Relaxed structures from a DFT study of one Zr atom on free-standing monolayer h-BN with a four-atom hole (one N and its three neighbours) whose 6 rim atoms are replaced by O

They can include metastable forms and reference structures, such as a clean host or a free molecule. Learned potentials proposed many of the starting structures, and made any amorphous part.

A slab (B33N29O6Zr, net moment 2 μB), relaxed in r2SCAN+rVV10:
69
Lattice="14.9964 0 0 -7.4982 12.9873 0 0 0 14" pbc="T T F"
O -1.209 2.271 5.978
O 1.219 2.282 6.04
N 3.689 2.148 6.224
B 0.016 2.939 6.236
B 2.442 2.903 6.183
N 4.992 0.014 6.287
N 7.495 0.022 6.295
N 9.997 0.012 6.322
B 3.712 0.692 6.268
B 6.239 0.741 6.283
B 8.745 0.743 6.299
N 11.297 2.146 6.275
N 6.232 2.183 6.277
N 8.757 2.182 6.294
B 4.96 2.886 6.264
B 7.494 2.905 6.294
B 10.025 2.889 6.297
B 12.554 2.905 6.289
N 2.492 4.349 6.285
N 4.989 4.339 6.29
N 10.005 4.339 6.322
N -2.491 4.351 6.334
N -0.001 4.377 6.337
N 7.497 4.351 6.311
B 1.248 5.082 6.332
B 3.743 5.066 6.311
B 6.245 5.073 6.318
B 8.75 5.074 6.332
B 11.254 5.066 6.349
N 3.751 6.514 6.348
N -3.723 10.828 6.34
N -1.243 10.84 6.333
N 1.241 10.84 6.336
B -4.963 11.547 6.335
B -2.486 11.559 6.321
B -0.003 11.566 6.32
B 2.48 11.559 6.344
O -4.946 12.921 6.301
B 11.254 0.705 6.362
B -1.249 5.083 6.352
N -3.751 6.514 6.371
N -1.25 6.521 6.374
N 1.251 6.521 6.363
N 6.253 6.53 6.352
N 8.742 6.53 6.358
B -2.5 7.233 6.376
B 0 7.237 6.373
B 2.499 7.233 6.359
B 4.999 7.24 6.363
B 9.997 7.241 6.371
B 7.498 7.279 6.369
N -4.996 8.687 6.375
N -2.493 8.674 6.37
N 0 8.679 6.366
N 2.494 8.675 6.361
N 4.996 8.689 6.388
N 7.498 8.755 6.395
B -3.736 9.391 6.364
B -1.247 9.398 6.358
B 1.245 9.397 6.356
B 3.736 9.39 6.372
B 6.224 9.453 6.421
B 8.778 9.459 6.38
O -6.146 10.842 6.361
N 3.722 10.832 6.368
B 4.962 11.53 6.443
O 6.143 10.843 6.478
O 4.947 12.93 6.492
Zr 13.853 1.195 8.022

A slab (B33N29O6Zr), relaxed in r2SCAN+rVV10:
69
Lattice="14.9964 0 0 -7.4982 12.9873 0 0 0 14" pbc="T T F"
Zr -0.001 0.002 0.001
N 7.497 0.003 0.001
B 3.713 0.676 0.001
B 6.24 0.721 0.001
B 8.754 0.721 0.001
B 11.281 0.676 0.001
N 3.677 2.124 0.001
N 11.317 2.124 0.001
O -1.184 2.239 0.001
O 1.181 2.24 0.001
N 6.23 2.162 0.001
N 8.764 2.162 0.001
B 2.442 2.879 0.001
B 4.962 2.865 0.001
B 7.497 2.883 0.001
B 10.032 2.865 0.001
B 12.552 2.879 0.001
B -0.001 2.961 0.002
N -2.488 4.32 0.002
N 2.485 4.32 0.003
N 4.987 4.316 0.001
N 7.497 4.329 0.001
N 10.007 4.316 0.001
N -0.001 4.37 0.004
B 3.744 5.045 0.002
B 11.25 5.045 0.001
B -1.257 5.071 0.003
B 1.255 5.071 0.003
B 6.245 5.052 0.001
B 8.749 5.052 0.001
N -1.254 6.502 0.003
N 1.251 6.502 0.003
N 3.751 6.492 0.002
N 6.253 6.509 0.001
N 8.741 6.509 0.001
N 11.243 6.492 0.001
B -2.503 7.214 0.002
B -0.001 7.219 0.003
B 2.501 7.214 0.003
B 5.001 7.221 0.001
B 9.993 7.221 0.001
B 7.497 7.256 0.001
N -5.001 8.674 0.001
N -2.495 8.652 0.002
N -0.001 8.658 0.002
N 2.492 8.652 0.002
N 4.999 8.674 0.001
N 7.497 8.739 0.001
B -3.736 9.364 0.001
B -1.247 9.377 0.002
B 1.245 9.377 0.002
B 3.733 9.364 0.001
B 6.225 9.432 0.001
B 8.769 9.432 0.001
O -6.151 10.843 0.001
N -3.715 10.802 0.001
N -1.243 10.821 0.001
N 1.24 10.821 0.001
N 3.713 10.802 0.001
O 6.149 10.843 0.001
B -4.935 11.506 0.001
B -2.48 11.539 0.001
B -0.001 11.547 0.001
B 2.477 11.539 0.001
B 4.932 11.506 0.001
O -4.969 12.891 0.001
O 4.966 12.891 0.001
N -2.515 12.98 0.001
N 2.513 12.98 0.001
